Relaxed structures: SrAg6As2

In SrAg6As2, one Ag atom in 24 (site 1 of 3) was replaced by Cu, Zn or In. All runs used one cell of 36 atoms, in which the atoms and the lattice relaxed.

SrAg6As2 (P4/mmm), relaxed in r2SCAN:
{"group": "P4/mmm", "cell": {"a": 4.286, "c": 9.826}, "sites": [["Ag", "1b", 0, 0, 0.5], ["Ag", "1d", 0.5, 0.5, 0.5], ["Ag", "4i", 0, 0.5, 0.3035], ["As", "2h", 0.5, 0.5, 0.1386], ["Sr", "1a", 0, 0, 0]]}

SrAg6As2 (P4/mmm), relaxed in PBEsol:
{"group": "P4/mmm", "cell": {"a": 4.234, "c": 9.671}, "sites": [["Ag", "1b", 0, 0, 0.5], ["Ag", "1d", 0.5, 0.5, 0.5], ["Ag", "4i", 0, 0.5, 0.302], ["As", "2h", 0.5, 0.5, 0.1381], ["Sr", "1a", 0, 0, 0]]}

SrAg6As2 (P4/mmm), relaxed in HSE06:
{"group": "P4/mmm", "cell": {"a": 4.339, "c": 9.731}, "sites": [["Ag", "1b", 0, 0, 0.5], ["Ag", "1d", 0.5, 0.5, 0.5], ["Ag", "4i", 0, 0.5, 0.2998], ["As", "2h", 0.5, 0.5, 0.1388], ["Sr", "1a", 0, 0, 0]]}

Cu substituting for Ag (site 1 of 3) in SrAg6As2 (P4/mmm), 1 in 24, relaxed in r2SCAN:
{"group": "I4/mmm", "cell": {"a": 8.565, "c": 19.545}, "sites": [["Ag", "2b", 0, 0, 0.5], ["Ag", "4c", 0, 0.5, 0], ["Ag", "8h", 0.2482, 0.2482, 0.5], ["Ag", "16n", 0, 0.2419, 0.0948], ["Ag", "16n", 0, 0.2514, 0.4008], ["As", "16m", 0.2485, 0.2485, 0.1801], ["Cu", "2a", 0, 0, 0], ["Sr", "4d", 0, 0.5, 0.25], ["Sr", "4e", 0, 0, 0.25]]}

Cu substituting for Ag (site 1 of 3) in SrAg6As2 (P4/mmm), 1 in 24, relaxed in PBEsol:
{"group": "I4/mmm", "cell": {"a": 8.461, "c": 19.247}, "sites": [["Ag", "2b", 0, 0, 0.5], ["Ag", "4c", 0, 0.5, 0], ["Ag", "8h", 0.2484, 0.2484, 0.5], ["Ag", "16n", 0, 0.2425, 0.0958], ["Ag", "16n", 0, 0.2516, 0.4002], ["As", "16m", 0.2486, 0.2486, 0.1805], ["Cu", "2a", 0, 0, 0], ["Sr", "4d", 0, 0.5, 0.25], ["Sr", "4e", 0, 0, 0.2501]]}

Cu substituting for Ag (site 1 of 3) in SrAg6As2 (P4/mmm), 1 in 24, relaxed in HSE06:
{"group": "I4/mmm", "cell": {"a": 8.69, "c": 19.294}, "sites": [["Ag", "2b", 0, 0, 0.5], ["Ag", "4c", 0, 0.5, 0], ["Ag", "8h", 0.2481, 0.2481, 0.5], ["Ag", "16n", 0, 0.2425, 0.0966], ["Ag", "16n", 0, 0.2512, 0.3992], ["As", "16m", 0.2486, 0.2486, 0.1794], ["Cu", "2a", 0, 0, 0], ["Sr", "4d", 0, 0.5, 0.25], ["Sr", "4e", 0, 0, 0.2499]]}

Zn substituting for Ag (site 1 of 3) in SrAg6As2 (P4/mmm), 1 in 24, relaxed in r2SCAN:
{"group": "I4/mmm", "cell": {"a": 8.537, "c": 19.707}, "sites": [["Ag", "2b", 0, 0, 0.5], ["Ag", "4c", 0, 0.5, 0], ["Ag", "8h", 0.2479, 0.2479, 0.5], ["Ag", "16n", 0, 0.2426, 0.0962], ["Ag", "16n", 0, 0.2519, 0.4008], ["As", "16m", 0.2492, 0.2492, 0.1809], ["Sr", "4d", 0, 0.5, 0.25], ["Sr", "4e", 0, 0, 0.2497], ["Zn", "2a", 0, 0, 0]]}

Zn substituting for Ag (site 1 of 3) in SrAg6As2 (P4/mmm), 1 in 24, relaxed in PBEsol:
{"group": "I4/mmm", "cell": {"a": 8.434, "c": 19.421}, "sites": [["Ag", "2b", 0, 0, 0.5], ["Ag", "4c", 0, 0.5, 0], ["Ag", "8h", 0.2481, 0.2481, 0.5], ["Ag", "16n", 0, 0.2436, 0.0969], ["Ag", "16n", 0, 0.2519, 0.4003], ["As", "16m", 0.2492, 0.2492, 0.1811], ["Sr", "4d", 0, 0.5, 0.25], ["Sr", "4e", 0, 0, 0.2499], ["Zn", "2a", 0, 0, 0]]}

Zn substituting for Ag (site 1 of 3) in SrAg6As2 (P4/mmm), 1 in 24, relaxed in HSE06:
{"group": "I4/mmm", "cell": {"a": 8.641, "c": 19.523}, "sites": [["Ag", "2b", 0, 0, 0.5], ["Ag", "4c", 0, 0.5, 0], ["Ag", "8h", 0.2483, 0.2483, 0.5], ["Ag", "16n", 0, 0.2429, 0.0982], ["Ag", "16n", 0, 0.2522, 0.3992], ["As", "16m", 0.2493, 0.2493, 0.1807], ["Sr", "4d", 0, 0.5, 0.25], ["Sr", "4e", 0, 0, 0.2497], ["Zn", "2a", 0, 0, 0]]}

In substituting for Ag (site 1 of 3) in SrAg6As2 (P4/mmm), 1 in 24, relaxed in r2SCAN:
{"group": "I4/mmm", "cell": {"a": 8.532, "c": 19.894}, "sites": [["Ag", "2b", 0, 0, 0.5], ["Ag", "4c", 0, 0.5, 0], ["Ag", "8h", 0.2475, 0.2475, 0.5], ["Ag", "16n", 0, 0.249, 0.0998], ["Ag", "16n", 0, 0.2513, 0.4011], ["As", "16m", 0.249, 0.249, 0.3178], ["In", "2a", 0, 0, 0], ["Sr", "4d", 0, 0.5, 0.25], ["Sr", "4e", 0, 0, 0.2493]]}

In substituting for Ag (site 1 of 3) in SrAg6As2 (P4/mmm), 1 in 24, relaxed in PBEsol:
{"group": "I4/mmm", "cell": {"a": 8.439, "c": 19.568}, "sites": [["Ag", "2b", 0, 0, 0.5], ["Ag", "4c", 0, 0.5, 0], ["Ag", "8h", 0.248, 0.248, 0.5], ["Ag", "16n", 0, 0.2504, 0.1004], ["Ag", "16n", 0, 0.2508, 0.4007], ["As", "16m", 0.2491, 0.2491, 0.3179], ["In", "2a", 0, 0, 0], ["Sr", "4d", 0, 0.5, 0.25], ["Sr", "4e", 0, 0, 0.2494]]}

In substituting for Ag (site 1 of 3) in SrAg6As2 (P4/mmm), 1 in 24, relaxed in HSE06:
{"group": "I4/mmm", "cell": {"a": 8.629, "c": 19.722}, "sites": [["Ag", "2b", 0, 0, 0.5], ["Ag", "4c", 0, 0.5, 0], ["Ag", "8h", 0.2476, 0.2476, 0.5], ["Ag", "16n", 0, 0.2472, 0.1016], ["Ag", "16n", 0, 0.2516, 0.3993], ["As", "16m", 0.249, 0.249, 0.3178], ["In", "2a", 0, 0, 0], ["Sr", "4d", 0, 0.5, 0.25], ["Sr", "4e", 0, 0, 0.2494]]}
